Relaxed structures from a DFT study of cyclo[C(CHC)CCCHCHCH] adsorbed on Ru(10-11)

They can include metastable forms and reference structures, such as a clean host or a free molecule. Learned potentials proposed many of the starting structures, and made any amorphous part.

A slab (C8H4Ru56), relaxed in rev-vdW-DF2 with the first 28 atoms held:
68
Lattice="9.7555 0 0 -4.8777 9.4871 0 0 0 25" pbc="T T F"
Ru 3.493 0 6
Ru 8.371 1.355 6
Ru 3.493 2.711 6
Ru -1.385 4.066 6
Ru 3.493 5.421 6
Ru -1.385 6.777 6
Ru 3.493 8.132 6
Ru 0.866 0 6.343
Ru 5.743 1.355 6.343
Ru 0.866 2.711 6.343
Ru 5.744 4.066 6.343
Ru 0.866 5.421 6.343
Ru 5.744 6.777 6.343
Ru 0.866 8.132 6.343
Ru 7.241 0 8.058
Ru 2.363 1.355 8.058
Ru 7.241 2.711 8.058
Ru 2.363 4.066 8.058
Ru -2.515 5.421 8.058
Ru 2.363 6.777 8.058
Ru -2.515 8.132 8.058
Ru 4.614 0 8.401
Ru -0.264 1.355 8.401
Ru 4.614 2.711 8.401
Ru -0.264 4.066 8.401
Ru 4.614 5.421 8.401
Ru -0.264 6.777 8.401
Ru 4.614 8.132 8.401
Ru 6.093 1.362 10.146
Ru 6.088 4.08 10.128
Ru 6.099 6.781 10.13
Ru 1.231 8.155 10.14
Ru 1.218 0 10.157
Ru 1.224 2.722 10.152
Ru 1.237 5.425 10.164
Ru 8.364 0.025 10.471
Ru 3.466 1.358 10.494
Ru -1.4 2.723 10.489
Ru 3.471 4.05 10.467
Ru -1.386 5.428 10.46
Ru 3.466 6.786 10.477
Ru -1.393 8.119 10.489
Ru 5.015 0.022 12.138
Ru 0.136 1.342 12.146
Ru 4.988 2.724 12.145
Ru 5.003 5.418 12.119
Ru 5.022 8.127 12.138
Ru 0.107 4.046 12.233
Ru 0.149 6.768 12.211
Ru 7.209 1.383 12.415
Ru 2.353 2.699 12.437
Ru 7.198 4.044 12.424
Ru -2.533 9.479 12.424
Ru 2.423 5.424 12.484
Ru -2.529 6.797 12.469
Ru 2.387 8.237 12.515
C -1.182 5.386 13.299
C 1.2 6.389 13.958
C 2.425 7.056 14.166
C -0.537 4.807 14.441
C 0.655 5.466 14.912
H -1.036 4.051 15.057
C 3.119 6.85 15.384
H 4.073 7.346 15.579
C 1.355 5.292 16.108
C 2.554 5.999 16.335
H 0.995 4.582 16.857
H 3.08 5.843 17.28

A slab (C8H4Ru56), relaxed in rev-vdW-DF2 with the first 28 atoms held:
68
Lattice="9.7555 0 0 -4.8777 9.4871 0 0 0 25" pbc="T T F"
Ru 3.493 0 6
Ru 8.371 1.355 6
Ru 3.493 2.711 6
Ru -1.385 4.066 6
Ru 3.493 5.421 6
Ru -1.385 6.777 6
Ru 3.493 8.132 6
Ru 0.866 0 6.343
Ru 5.743 1.355 6.343
Ru 0.866 2.711 6.343
Ru 5.744 4.066 6.343
Ru 0.866 5.421 6.343
Ru 5.744 6.777 6.343
Ru 0.866 8.132 6.343
Ru 7.241 0 8.058
Ru 2.363 1.355 8.058
Ru 7.241 2.711 8.058
Ru 2.363 4.066 8.058
Ru -2.515 5.421 8.058
Ru 2.363 6.777 8.058
Ru -2.515 8.132 8.058
Ru 4.614 0 8.401
Ru -0.264 1.355 8.401
Ru 4.614 2.711 8.401
Ru -0.264 4.066 8.401
Ru 4.614 5.421 8.401
Ru -0.264 6.777 8.401
Ru 4.614 8.132 8.401
Ru 1.212 0.009 10.138
Ru 6.098 1.351 10.14
Ru 1.192 2.731 10.113
Ru 1.219 5.419 10.134
Ru 6.12 6.787 10.134
Ru 1.197 8.128 10.124
Ru 6.114 4.071 10.166
Ru 3.46 1.364 10.482
Ru 8.341 2.702 10.485
Ru 3.466 4.057 10.485
Ru -1.41 5.408 10.497
Ru 3.464 6.77 10.468
Ru -1.409 8.127 10.478
Ru 3.459 9.482 10.496
Ru 0.16 1.376 12.145
Ru 5.006 2.665 12.139
Ru 5.037 5.436 12.116
Ru 0.147 6.762 12.137
Ru 0.1 9.471 12.127
Ru 0.151 4.069 12.159
Ru 5 8.133 12.197
Ru 7.265 1.321 12.414
Ru -2.452 6.832 12.424
Ru -2.539 9.483 12.416
Ru 2.317 8.222 12.493
Ru 2.313 2.673 12.555
Ru 7.26 4.067 12.587
Ru 2.449 5.465 12.604
C 3.543 7.037 13.464
C 3.881 4.53 13.772
C 3.853 3.117 13.868
C 4.71 6.751 14.239
C 5.038 2.436 14.337
C 4.99 5.322 14.278
C 6.237 4.636 14.639
H 4.994 1.399 14.677
C 6.238 3.215 14.663
H 5.217 7.475 14.886
H 7.053 2.703 15.181
H 7.013 5.181 15.184

A slab (C8H4Ru56), relaxed in rev-vdW-DF2 with the first 28 atoms held:
68
Lattice="9.7555 0 0 -4.8777 9.4871 0 0 0 25" pbc="T T F"
Ru 3.493 0 6
Ru 8.371 1.355 6
Ru 3.493 2.711 6
Ru -1.385 4.066 6
Ru 3.493 5.421 6
Ru -1.385 6.777 6
Ru 3.493 8.132 6
Ru 0.866 0 6.343
Ru 5.743 1.355 6.343
Ru 0.866 2.711 6.343
Ru 5.744 4.066 6.343
Ru 0.866 5.421 6.343
Ru 5.744 6.777 6.343
Ru 0.866 8.132 6.343
Ru 7.241 0 8.058
Ru 2.363 1.355 8.058
Ru 7.241 2.711 8.058
Ru 2.363 4.066 8.058
Ru -2.515 5.421 8.058
Ru 2.363 6.777 8.058
Ru -2.515 8.132 8.058
Ru 4.614 0 8.401
Ru -0.264 1.355 8.401
Ru 4.614 2.711 8.401
Ru -0.264 4.066 8.401
Ru 4.614 5.421 8.401
Ru -0.264 6.777 8.401
Ru 4.614 8.132 8.401
Ru 1.22 0.014 10.143
Ru 1.236 2.703 10.143
Ru 6.139 4.098 10.145
Ru 1.224 5.417 10.148
Ru 6.099 6.781 10.146
Ru 1.227 8.139 10.14
Ru 6.103 1.357 10.175
Ru -1.381 5.474 10.44
Ru 3.465 9.468 10.446
Ru 3.482 1.353 10.507
Ru 8.347 2.725 10.462
Ru 3.497 4.043 10.489
Ru 3.468 6.77 10.48
Ru -1.4 8.159 10.51
Ru 0.094 1.356 12.12
Ru 0.128 4.066 12.124
Ru 4.988 5.454 12.139
Ru 0.132 6.765 12.14
Ru 4.986 8.137 12.129
Ru 5.053 2.707 12.236
Ru 0.132 9.477 12.224
Ru 2.343 5.415 12.424
Ru -2.545 6.763 12.418
Ru 2.35 8.108 12.416
Ru 7.334 1.279 12.542
Ru 2.31 2.772 12.501
Ru 7.266 4.132 12.503
Ru -2.575 9.408 12.467
C 4.326 1.462 13.734
C 6.508 2.796 13.701
C 2.922 1.338 13.892
C 6.534 1.734 14.649
C 5.228 1.111 14.797
C 2.414 0.666 15.037
H 1.34 0.596 15.22
H 7.307 1.642 15.417
C 4.706 0.385 15.885
C 3.329 0.159 15.982
H 5.369 0.036 16.679
H -1.935 9.101 16.845

A slab (C8H4Ru56), relaxed in rev-vdW-DF2 with the first 28 atoms held:
68
Lattice="9.7555 0 0 -4.8777 9.4871 0 0 0 25" pbc="T T F"
Ru 3.493 0 6
Ru 8.371 1.355 6
Ru 3.493 2.711 6
Ru -1.385 4.066 6
Ru 3.493 5.421 6
Ru -1.385 6.777 6
Ru 3.493 8.132 6
Ru 0.866 0 6.343
Ru 5.743 1.355 6.343
Ru 0.866 2.711 6.343
Ru 5.744 4.066 6.343
Ru 0.866 5.421 6.343
Ru 5.744 6.777 6.343
Ru 0.866 8.132 6.343
Ru 7.241 0 8.058
Ru 2.363 1.355 8.058
Ru 7.241 2.711 8.058
Ru 2.363 4.066 8.058
Ru -2.515 5.421 8.058
Ru 2.363 6.777 8.058
Ru -2.515 8.132 8.058
Ru 4.614 0 8.401
Ru -0.264 1.355 8.401
Ru 4.614 2.711 8.401
Ru -0.264 4.066 8.401
Ru 4.614 5.421 8.401
Ru -0.264 6.777 8.401
Ru 4.614 8.132 8.401
Ru 1.199 0.017 10.094
Ru 1.21 2.707 10.139
Ru 6.097 4.075 10.145
Ru 6.08 6.786 10.146
Ru 1.248 8.135 10.129
Ru 6.123 1.369 10.158
Ru 1.228 5.405 10.178
Ru 8.365 0.028 10.44
Ru 3.467 1.368 10.484
Ru 8.333 2.718 10.499
Ru 3.478 4.045 10.497
Ru -1.399 5.42 10.492
Ru 3.452 6.771 10.485
Ru -1.408 8.143 10.46
Ru 0.163 1.346 12.146
Ru 4.975 5.444 12.145
Ru 5.035 8.165 12.135
Ru 0.123 9.475 12.072
Ru 5.003 2.74 12.162
Ru 0.15 4.022 12.16
Ru 0.061 6.807 12.155
Ru 7.252 4.125 12.419
Ru -2.567 6.769 12.399
Ru 2.449 8.107 12.446
Ru -2.543 9.444 12.545
Ru 7.275 1.359 12.556
Ru 2.395 2.717 12.59
Ru 2.297 5.444 12.568
C 1.416 6.965 13.711
C 3.886 0.4 13.834
C 3.905 1.846 13.828
C 0.193 9.111 14.207
C 5.057 2.563 14.334
C 0.257 7.604 14.259
C 6.293 0.38 14.544
C 6.284 1.8 14.611
H 4.958 3.557 14.774
H -0.462 7.083 14.904
H 2.219 9.325 15.049
H 7.072 2.292 15.187

A slab (C8H4Ru56), relaxed in rev-vdW-DF2 with the first 28 atoms held:
68
Lattice="9.7555 0 0 -4.8777 9.4871 0 0 0 25" pbc="T T F"
Ru 3.493 0 6
Ru 8.371 1.355 6
Ru 3.493 2.711 6
Ru -1.385 4.066 6
Ru 3.493 5.421 6
Ru -1.385 6.777 6
Ru 3.493 8.132 6
Ru 0.866 0 6.343
Ru 5.743 1.355 6.343
Ru 0.866 2.711 6.343
Ru 5.744 4.066 6.343
Ru 0.866 5.421 6.343
Ru 5.744 6.777 6.343
Ru 0.866 8.132 6.343
Ru 7.241 0 8.058
Ru 2.363 1.355 8.058
Ru 7.241 2.711 8.058
Ru 2.363 4.066 8.058
Ru -2.515 5.421 8.058
Ru 2.363 6.777 8.058
Ru -2.515 8.132 8.058
Ru 4.614 0 8.401
Ru -0.264 1.355 8.401
Ru 4.614 2.711 8.401
Ru -0.264 4.066 8.401
Ru 4.614 5.421 8.401
Ru -0.264 6.777 8.401
Ru 4.614 8.132 8.401
Ru 1.23 0.009 10.125
Ru 6.105 6.79 10.148
Ru 1.256 8.132 10.135
Ru 6.099 1.355 10.157
Ru 1.226 2.71 10.153
Ru 6.087 4.068 10.167
Ru 1.212 5.43 10.155
Ru 8.35 0.019 10.453
Ru 3.456 1.366 10.482
Ru -1.399 2.724 10.489
Ru 3.468 4.075 10.495
Ru -1.411 5.435 10.48
Ru 3.476 6.768 10.469
Ru -1.379 8.156 10.509
Ru 0.109 1.359 12.129
Ru 0.126 4.07 12.135
Ru 4.999 5.438 12.145
Ru 5.021 8.14 12.128
Ru 4.998 0.024 12.245
Ru 5.032 2.718 12.151
Ru 0.129 6.777 12.187
Ru 7.267 1.412 12.43
Ru 7.223 4.084 12.43
Ru 2.36 5.39 12.421
Ru -2.551 6.767 12.425
Ru 2.357 2.79 12.5
Ru 2.43 8.138 12.465
Ru -2.584 9.458 12.506
C 0.812 8.112 13.624
C 3.923 0.493 13.944
C 2.915 1.5 14.023
C 0.32 8.171 14.925
C -0.631 9.204 15.134
C 2.272 1.736 15.274
H 1.461 2.466 15.336
H 0.64 7.485 15.716
C 3.631 0.034 16.354
C 2.668 1.045 16.419
H -0.989 8.953 17.251
H 2.179 1.264 17.369
